Relaxed surfaces of RbCs2AlIn2Se6 (I4/mcm)

Miller indices refer to the conventional cell with roughly a = 8.5 Å, c = 20.9 Å. A slab's termination, or an adsorbate's site, needn't be the most stable one. Unless it was free, the lattice is the bulk crystal's, which may come from another functional.

A (110) slab (4 Al, 8 Cs, 8 In, 4 Rb and 24 Se atoms), relaxed in r2SCAN+rVV10:
48
Lattice="11.9666 0 0 -5.9861 10.3618 0 0 0 28.3438" pbc="T T F"
Cs 1.346 6.169 8.38
Cs -4.342 9.374 8.38
Rb 7.478 2.59 8.56
Se 4.485 7.771 9.241
Se 4.672 0.754 9.294
Se -1.682 4.427 9.294
Se 0.565 0.913 11.104
In 3.072 1.738 11.146
In -0.082 3.443 11.146
Se 2.425 4.268 11.104
Se 8.263 0.833 11.237
Se 6.694 4.348 11.237
Al -2.992 5.198 11.197
In 5.994 6.852 11.192
Se -3.444 7.572 11.2
Se 0.449 7.971 11.2
In 2.977 8.691 11.192
Al -0.004 10.345 11.197
Se 4.619 0.793 13.032
Se -1.629 4.388 13.032
Se 4.485 7.771 13.126
Cs 10.431 0.888 14.184
Rb 7.478 2.59 14.19
Cs 4.526 4.293 14.184
Cs 1.454 6.068 14.16
Rb -1.498 7.771 14.154
Cs -4.45 9.474 14.16
Se 1.495 2.59 15.218
Se 7.61 5.974 15.312
Se 1.361 9.568 15.312
Al 5.985 0.017 17.147
Se 5.532 2.391 17.143
Se 9.425 2.79 17.143
Al 8.972 5.164 17.147
Se -0.713 6.014 17.107
Se -2.283 9.529 17.107
In 3.004 1.671 17.151
In -0.014 3.51 17.151
Se 3.555 6.094 17.239
In 6.063 6.919 17.197
In 2.908 8.624 17.197
Se 5.416 9.449 17.239
Se 7.662 5.935 19.049
Se 1.309 9.607 19.049
Se 1.495 2.59 19.103
Rb -1.498 7.771 19.784
Cs 10.323 0.988 19.964
Cs 4.634 4.193 19.964

A (213) slab (8 Al, 16 Cs, 16 In, 8 Rb and 48 Se atoms), relaxed in r2SCAN+rVV10:
96
Lattice="11.9666 0 0 2.9903 18.6787 0 0 0 28.0501" pbc="T T F"
Cs 6.961 4.642 7.987
Cs 13.18 17.092 7.981
Rb 3.996 10.923 8.21
Se 10.592 11.795 8.528
Se 7.366 17.97 8.569
Se 1.728 5.518 8.692
Se 0.702 1.076 8.837
Se 9.51 7.301 8.804
Se 6.441 13.611 8.85
In 11.944 7.349 8.947
In 8.884 13.667 8.908
Al 2.946 1.109 8.955
Se 8.39 1.179 9.103
Se 5.22 7.486 9.076
Se 2.587 13.726 9.282
Se 4.328 2.893 9.641
Cs 10.471 3.901 9.678
Cs 7.393 10.181 9.654
Se 10.507 15.504 9.696
Se 1.623 9.126 9.78
In 5.964 0.841 9.932
Al 3.01 7.128 9.948
Rb 4.407 16.488 9.88
In 12.072 13.395 9.957
In 5.939 6.715 11.493
Cs 10.462 9.821 11.548
In 9.037 0.464 11.568
Rb 1.426 3.542 11.55
Al 3.006 12.973 11.566
Cs 7.369 16.041 11.607
Se 7.476 4.603 11.718
Se 4.333 10.944 11.729
Se 13.613 17.1 11.915
Se 3.45 6.471 12.233
Se 6.559 0.208 12.389
Se 8.445 12.65 12.422
Se 12.709 12.683 12.381
Se 2.297 0.212 12.465
Se 11.574 6.379 12.517
Se 7.497 8.317 12.84
Se 10.623 2.014 12.948
Se 4.35 14.52 12.85
In 9.036 6.196 13.113
In 5.935 12.455 13.136
Cs 4.418 3.085 13.22
Rb 13.438 9.324 13.215
Al 14.95 18.676 13.202
Cs 10.509 15.524 13.274
Cs 7.554 2.662 14.83
Al 11.98 5.749 14.848
Cs 4.453 8.901 14.776
Rb 13.491 15.101 14.836
In 9.027 11.97 14.914
In 5.926 18.229 14.937
Se 1.349 3.732 15.103
Se 10.612 9.905 15.2
Se 7.466 16.108 15.21
Se 3.389 18.045 15.533
Se 9.675 5.534 15.585
Se 6.517 11.775 15.628
Se 5.414 5.538 15.661
Se 2.254 11.742 15.67
Se 11.512 17.954 15.817
Se 1.349 7.325 16.135
Se 4.496 1.143 16.332
Se 10.629 13.481 16.321
Cs 7.594 8.384 16.443
Rb 10.547 2.204 16.5
In 2.935 5.282 16.482
Al 11.957 11.452 16.484
Cs 4.501 14.604 16.502
In 9.023 17.71 16.557
In 6.008 4.905 18.118
In 2.891 11.03 18.094
Al 11.953 17.297 18.102
Rb 10.555 7.937 18.17
Se 13.339 15.299 18.27
Cs 1.501 1.845 18.372
Se 7.644 2.853 18.409
Se 4.456 8.921 18.354
Cs 7.569 14.244 18.396
Se 12.376 10.699 18.768
Se 3.582 4.567 18.947
Se 9.743 16.939 18.974
Al 9.026 4.637 19.095
In 6.078 10.758 19.142
In 3.018 17.076 19.103
Se 11.27 4.67 19.213
Se 8.522 10.814 19.2
Se 5.452 17.124 19.246
Se 10.244 0.228 19.358
Se 7.597 6.455 19.481
Se 4.37 12.63 19.522
Rb 10.966 13.502 19.841
Cs 5.011 1.105 20.063
Cs 1.782 7.333 20.069

A (101) slab (4 Al, 8 Cs, 8 In, 4 Rb and 24 Se atoms), relaxed in r2SCAN+rVV10 with the first 22 atoms held:
48
Lattice="8.4597 0 0 -4.2299 11.1941 0 0 0 31.9815" pbc="T T F"
Cs 0 7.945 12.694
In 4.23 7.943 12.694
Se 5.549 5.742 13.22
Se 7.141 2.256 13.516
In 0 0.055 14.043
Cs 4.23 0.052 14.042
Se 2.867 9.081 14.63
Se 1.319 5.14 14.694
Al 0 3.2 15.326
Rb 4.23 3.2 15.326
Se 1.319 1.259 15.959
Se -1.363 8.513 16.023
In 0 6.345 16.61
Cs 4.23 6.347 16.611
Se -1.319 4.143 17.136
Se 5.549 0.657 17.433
Cs 4.23 9.648 17.958
In 0 9.651 17.959
Se 1.363 7.483 18.546
Se 2.911 3.542 18.61
Rb 0 1.601 19.243
Al 4.23 1.601 19.243
Cs 4.238 6.791 7.729
Se 2.742 0.729 8.132
Se -1.178 7.39 9.206
In -0.815 9.793 9.367
Se 5.485 3.952 9.595
Cs -0.199 1.331 9.981
In 4.123 1.799 10.084
Se 1.157 10.787 10.727
Se 2.815 6.73 10.869
Rb -0.087 4.748 11.376
Al 4.173 4.825 11.454
Se 2.802 2.907 12.036
Se -2.883 10.1 12.068
Se 5.734 6.854 19.945
Se -1.328 10.865 19.875
In 4.307 4.715 20.468
Cs 0.089 4.777 20.683
Se 5.608 2.518 20.999
Se 3.094 10.091 21.255
In 4.371 7.887 21.915
Cs 0.17 8.416 22.003
Se 3.029 5.754 22.536
Al -3.659 10.975 22.621
Se 0.906 1.986 22.794
Se -2.779 9.152 23.797
Rb 3.923 2.61 23.875

A (100) slab (6 Al, 12 Cs, 12 In, 6 Rb and 36 Se atoms), relaxed in r2SCAN+rVV10:
72
Lattice="8.4597 0 0 0 20.7284 0 0 0 27.5656" pbc="T T F"
Se 2.974 0 8.17
Se 5.486 10.364 8.17
Se 5.626 3.675 8.304
Se 2.833 6.69 8.304
Se 2.833 14.039 8.304
Se 5.626 17.054 8.304
Cs 0.072 1.789 9.469
In 4.311 1.788 9.521
In 4.149 8.576 9.521
Cs 8.388 8.575 9.469
In 4.149 12.152 9.521
Cs 8.388 12.154 9.469
Cs 0.072 18.939 9.469
In 4.311 18.941 9.521
Al 4.23 5.182 9.567
Al 4.23 15.546 9.567
Rb 0 5.182 9.788
Rb 0 15.546 9.788
Se 5.709 0 10.882
Se 2.918 3.58 10.868
Se 5.542 6.784 10.868
Se 2.751 10.364 10.882
Se 5.542 13.945 10.868
Se 2.918 17.148 10.868
Se 1.346 0 12.387
Se 7.114 10.364 12.387
Se 7.134 3.61 12.481
Se 1.326 6.754 12.481
Se 1.326 13.975 12.481
Se 7.134 17.118 12.481
In 0 1.77 13.783
Cs 4.23 1.769 13.783
Al 0 5.182 13.783
Rb 4.23 5.182 13.783
In 0 8.594 13.783
Cs 4.23 8.595 13.783
In 0 12.134 13.783
Cs 4.23 12.133 13.783
Al 0 15.546 13.783
Rb 4.23 15.546 13.783
In 0 18.959 13.783
Cs 4.23 18.959 13.783
Se 1.326 3.61 15.085
Se 7.134 6.754 15.085
Se 7.134 13.975 15.085
Se 1.326 17.118 15.085
Se 7.114 0 15.179
Se 1.346 10.364 15.179
Se 2.751 0 16.683
Se 5.542 3.58 16.698
Se 2.918 6.784 16.698
Se 5.709 10.364 16.683
Se 2.918 13.945 16.698
Se 5.542 17.148 16.698
Rb 0 5.182 17.778
Rb 0 15.546 17.778
In 4.149 1.788 18.044
Al 4.23 5.182 17.998
In 4.311 8.576 18.044
In 4.311 12.152 18.044
Al 4.23 15.546 17.998
In 4.149 18.941 18.044
Cs 8.388 1.789 18.096
Cs 0.072 8.575 18.096
Cs 0.072 12.154 18.096
Cs 8.388 18.939 18.096
Se 2.833 3.675 19.262
Se 5.626 6.69 19.262
Se 5.626 14.039 19.262
Se 2.833 17.054 19.262
Se 5.486 0 19.395
Se 2.974 10.364 19.395

A (305) slab (10 Al, 20 Cs, 20 In, 10 Rb and 60 Se atoms), relaxed in r2SCAN+rVV10 with the first 44 atoms held:
120
Lattice="8.4597 0 0 -4.2299 37.6038 0 0 0 27.8879" pbc="T T F"
Rb 0 12.854 11.902
Al 4.23 12.854 11.902
Se 5.549 10.825 12.117
In 0 20.994 12.323
Cs 4.23 20.992 12.322
Se -1.319 23.257 12.267
Se -1.363 18.752 12.446
Se -2.867 31.233 12.524
Cs 0 28.993 12.648
In 4.23 28.991 12.647
Se -2.911 26.728 12.703
Se 2.911 1.557 12.853
Al 0 37.131 13.068
Rb 4.23 37.131 13.068
Se -1.319 35.101 13.282
Se 1.319 9.929 13.433
In 0 7.667 13.489
Cs 4.23 7.665 13.488
Se 1.363 5.424 13.612
Se 2.867 17.906 13.69
Cs 0 15.665 13.814
In 4.23 15.663 13.812
Se 2.911 13.401 13.869
Se 1.319 25.833 14.019
Al 0 23.803 14.234
Rb 4.23 23.803 14.234
Se 1.319 21.773 14.448
Se 2.911 34.206 14.598
Cs 0 31.941 14.653
In 4.23 31.943 14.655
Se 2.867 29.7 14.778
Se 5.593 4.578 14.855
Se 5.549 0.073 15.035
Cs 0 2.337 14.98
In 4.23 2.335 14.978
Se -1.319 12.505 15.185
Al 0 10.475 15.399
Rb 4.23 10.475 15.399
Se 7.141 8.446 15.614
Cs 0 18.614 15.819
In 4.23 18.615 15.821
Se 5.549 20.878 15.764
Se 5.593 16.373 15.943
Se -1.363 28.854 16.021
Cs -0.192 20.963 7.191
Rb 4.486 14.52 8.24
Se -1.262 17.351 8.205
Se -0.892 13.249 8.307
Se 5.213 21.151 8.687
Cs 4.145 30.805 8.742
Se 5.52 25.8 8.761
Al -0.306 15.314 8.908
Se -1.354 33.72 9.008
Se -1.211 29.166 9.155
Rb 3.951 1.179 9.303
In 4.776 23.462 9.343
Se 1.321 3.96 9.38
Cs -0.165 9.746 9.422
Se -3.325 37.488 9.572
In -0.507 31.422 9.713
Se 2.854 7.81 9.952
Se 2.789 12.326 10.026
Al 0.334 1.967 10.128
Cs 4.27 18.023 10.178
Se 1.409 20.337 10.209
Se 1.399 15.877 10.428
In 0.057 18.149 10.369
Rb 0.013 25.981 10.492
In 3.679 9.991 10.569
Se 2.816 28.196 10.596
Al 4.215 26.261 10.755
Se 2.963 24.185 11.022
Cs 4.229 34.289 11.002
In 0.002 34.425 11.148
Se 1.379 36.617 11.153
Cs 4.214 4.688 11.302
Se 1.398 32.169 11.284
Se 7.058 7.032 11.374
In 0.001 4.855 11.457
Se 7.081 2.597 11.619
Se 5.539 14.89 11.639
In -0.012 26.587 16.123
Cs 4.295 26.769 16.177
Se -1.31 24.325 16.26
Se -2.963 36.728 16.288
Al 4.243 34.652 16.554
Se -2.831 32.697 16.727
Se 2.803 7.451 16.847
Rb -0.013 34.963 16.797
In 4.155 5.186 16.915
Se 2.805 2.998 17.082
Cs -0.062 5.308 17.132
Se 1.359 15.456 17.097
Se 1.401 10.995 17.294
In 0.034 13.189 17.301
Se 2.87 23.396 17.493
In 0.56 29.602 17.562
Cs 4.224 13.416 17.653
Al 4.189 21.349 17.686
Rb -0.042 21.489 17.789
Se 2.823 19.396 17.877
In 3.682 37.461 17.957
Se 1.478 27.289 18.178
Se 1.321 31.806 18.18
Al 4.494 8.016 18.382
Se 2.936 35.123 18.544
Se 7.491 2.165 18.635
Cs 4.412 29.99 18.668
In -0.453 16.141 18.804
Se 5.096 10.082 18.957
Se 5.455 5.983 19.092
Rb -0.294 8.829 19.102
In 4.701 24.194 19.092
Se -0.893 18.451 19.449
Se -1.232 13.831 19.504
Se 5.54 21.838 19.667
Se 5.422 26.393 19.794
Cs 0.072 24.77 20.002
Cs 4.412 2.349 20.079
Cs 4.404 18.392 20.762

A (102) slab (8 Al, 16 Cs, 16 In, 8 Rb and 48 Se atoms), relaxed in r2SCAN+rVV10 with the first 34 atoms held:
96
Lattice="8.4597 0 0 0 26.757 0 0 0 28.4683" pbc="T T F"
Se 1.363 4.493 12.56
In 0 6.737 12.633
Cs 4.23 6.736 12.631
Se 7.097 17.871 12.56
In 0 20.116 12.633
Cs 4.23 20.114 12.631
Se 1.319 8.996 12.774
Se 7.141 22.375 12.774
Se 2.911 12.416 13.511
Se 5.549 25.795 13.511
Cs 0 1.298 13.653
In 4.23 1.297 13.652
Se 5.593 3.542 13.725
Cs 0 14.677 13.653
In 4.23 14.675 13.652
Se 2.867 16.92 13.725
Se 7.141 11.41 14.744
Se 1.319 24.788 14.744
Se 7.141 7.328 14.817
Al 0 9.369 14.781
Rb 4.23 9.369 14.781
Se 1.319 20.707 14.817
Al 0 22.747 14.781
Rb 4.23 22.747 14.781
Se 2.867 1.818 15.836
Se 5.593 15.196 15.836
Cs 0 4.061 15.908
In 4.23 4.063 15.909
Cs 0 17.439 15.908
In 4.23 17.441 15.909
Se 2.911 6.322 16.05
Se 5.549 19.7 16.05
Se 1.319 9.742 16.787
Se 7.141 23.12 16.787
Rb 3.967 0.688 7.972
Se 7.533 12.666 8.045
Rb 4.493 14.067 7.972
Se 0.927 26.044 8.045
Se 1.347 3.358 8.224
Se 7.113 16.737 8.224
Cs 8.333 9.119 8.66
Cs 0.127 22.497 8.66
Al 0.348 1.316 8.792
Al 8.112 14.694 8.792
Se 2.915 7.223 9.125
Se 5.545 20.602 9.125
Se 2.822 11.715 9.605
Se 5.638 25.093 9.605
In 3.711 9.353 9.945
In 4.749 22.732 9.945
Cs 4.237 3.998 10.196
Cs 4.223 17.377 10.196
Se 7.089 1.821 10.317
Se 1.37 15.199 10.317
In 0.013 4.1 10.364
In 8.447 17.478 10.364
Se 7.083 6.28 10.45
Se 1.377 19.658 10.45
Se 2.903 0.743 11.44
Rb 8.416 11.894 11.416
Se 5.557 14.121 11.44
Rb 0.044 25.273 11.416
Al 4.245 12.096 11.537
Al 4.214 25.475 11.537
Se 5.55 10.034 11.598
Se 2.91 23.413 11.598
In 8.456 11.959 16.918
In 0.003 25.338 16.918
Se 7.11 0.843 16.962
Cs 4.178 12.14 16.98
Se 1.35 14.221 16.962
Cs 4.282 25.518 16.98
Se 5.568 8.669 18.001
Se 2.891 22.048 18.001
Se 5.596 4.636 18.066
Al 4.227 6.602 18.054
Rb 0.017 6.74 18.131
Se 2.863 18.014 18.066
Al 4.233 19.981 18.054
Rb 8.443 20.119 18.131
In 0.54 1.457 18.6
In 7.92 14.835 18.6
Se 6.992 12.492 19.035
Se 1.468 25.871 19.035
Se 1.319 3.613 19.369
Se 7.141 16.991 19.369
In 3.707 9.356 19.626
In 4.753 22.734 19.626
Cs 4.402 1.707 19.75
Cs 4.058 15.086 19.75
Se 2.854 6.997 20.022
Se 5.606 20.375 20.022
Se 2.972 11.523 20.441
Se 5.487 24.902 20.441
Cs 8.379 9.765 20.653
Cs 0.08 23.144 20.653

A (305) slab (10 Al, 20 Cs, 20 In, 10 Rb and 60 Se atoms), relaxed in r2SCAN+rVV10 with the first 42 atoms held:
120
Lattice="8.4597 0 0 -4.2299 37.6038 0 0 0 27.9604" pbc="T T F"
Se -2.911 31.486 11.867
Se 2.911 6.315 12.017
Rb 0 4.285 12.231
Al 4.23 4.285 12.231
Se 2.911 2.255 12.446
Se 1.319 14.687 12.596
In 0 12.425 12.653
Cs 4.23 12.423 12.651
Se 1.363 10.182 12.776
Se 2.867 22.664 12.853
Se 2.911 18.159 13.032
Cs 0 20.423 12.977
In 4.23 20.421 12.976
Se 1.319 30.591 13.183
Al 0 28.561 13.397
Rb 4.23 28.561 13.397
Se 1.319 26.531 13.612
Se 7.141 1.36 13.762
Cs 0 36.699 13.817
In 4.23 36.701 13.819
Se 2.867 34.458 13.941
Se 5.593 9.336 14.019
Cs 0 7.095 14.143
In 4.23 7.093 14.142
Se 5.549 4.831 14.198
Se -1.319 17.263 14.349
Al 0 15.233 14.563
Rb 4.23 15.233 14.563
Se -1.319 13.204 14.778
Se 5.549 25.636 14.928
Cs 0 23.371 14.983
In 4.23 23.373 14.984
Se 5.593 21.131 15.107
Se -1.363 33.612 15.185
In 0 31.37 15.308
Cs 4.23 31.372 15.309
Se -1.319 29.107 15.364
Se 1.319 3.936 15.514
Al 0 1.906 15.729
Rb 4.23 1.906 15.729
Se -2.911 37.48 15.943
Se 2.911 12.308 16.094
Cs 4.098 35.562 7.934
Se 2.841 0.815 8.187
Se -1.271 33.874 8.339
Rb 3.963 5.972 8.48
Se 1.322 8.69 8.55
Cs -0.112 14.342 8.673
Se 0.936 4.618 8.766
In -0.572 36.123 8.944
Se 2.924 12.612 9.149
Se 2.851 17.178 9.132
Cs 4.296 22.257 9.067
Al 0.339 6.7 9.304
Se 1.353 25.146 9.328
Se 1.206 20.601 9.502
Rb 0.011 30.492 9.485
In 3.662 14.85 9.734
Se 2.77 32.951 9.81
Se 3.035 28.876 9.936
Cs -0.041 1.452 10.143
In 0.499 22.859 10.053
In 4.211 1.559 10.301
Se 5.591 3.75 10.308
Cs 4.211 9.46 10.468
Se 7.048 11.742 10.547
Al 3.745 30.915 10.464
Se 1.363 36.891 10.465
In 0.006 9.587 10.633
Se 7.078 7.325 10.785
Se 5.621 19.636 10.9
Rb 0.021 17.544 11.011
Al 4.225 17.699 11.07
Se 5.56 15.645 11.274
Cs 4.228 25.739 11.303
In 0.003 25.885 11.452
Se -1.366 28.079 11.466
Se -1.398 23.625 11.621
Se -2.889 36.017 11.614
Cs -0.051 33.59 11.804
In 4.246 33.786 11.826
In 4.214 10.008 16.135
Cs 0.051 10.205 16.156
Se 2.889 7.777 16.347
Se 1.398 20.169 16.339
Se 1.366 15.715 16.494
In -0.003 17.91 16.509
Cs 4.232 18.055 16.658
Se 2.9 28.15 16.686
Al 4.234 26.096 16.89
Rb -0.021 26.25 16.95
Se 2.839 24.158 17.06
Se 1.382 36.469 17.176
In -0.006 34.207 17.328
Se 1.412 32.052 17.414
Se 7.097 6.904 17.495
Al 4.714 12.879 17.497
Cs 4.249 34.335 17.492
Se 7.098 2.441 17.653
In 0.019 4.632 17.66
Cs 4.271 4.738 17.818
In -0.499 20.936 17.907
Se 5.425 14.918 18.025
Se 5.69 10.844 18.151
In 4.797 28.944 18.227
Rb -0.011 13.302 18.475
Se -1.206 23.194 18.459
Se -1.353 18.648 18.632
Al -0.339 37.094 18.657
Se -2.851 26.616 18.829
Se -2.924 31.182 18.812
Cs 4.164 21.538 18.893
In 0.572 7.671 19.017
Se 3.294 1.573 19.194
Cs 0.112 29.453 19.287
Se -1.322 35.104 19.41
Rb 0.267 0.219 19.48
Se 1.271 9.921 19.622
Se 1.389 5.376 19.773
Cs 4.362 8.233 20.027
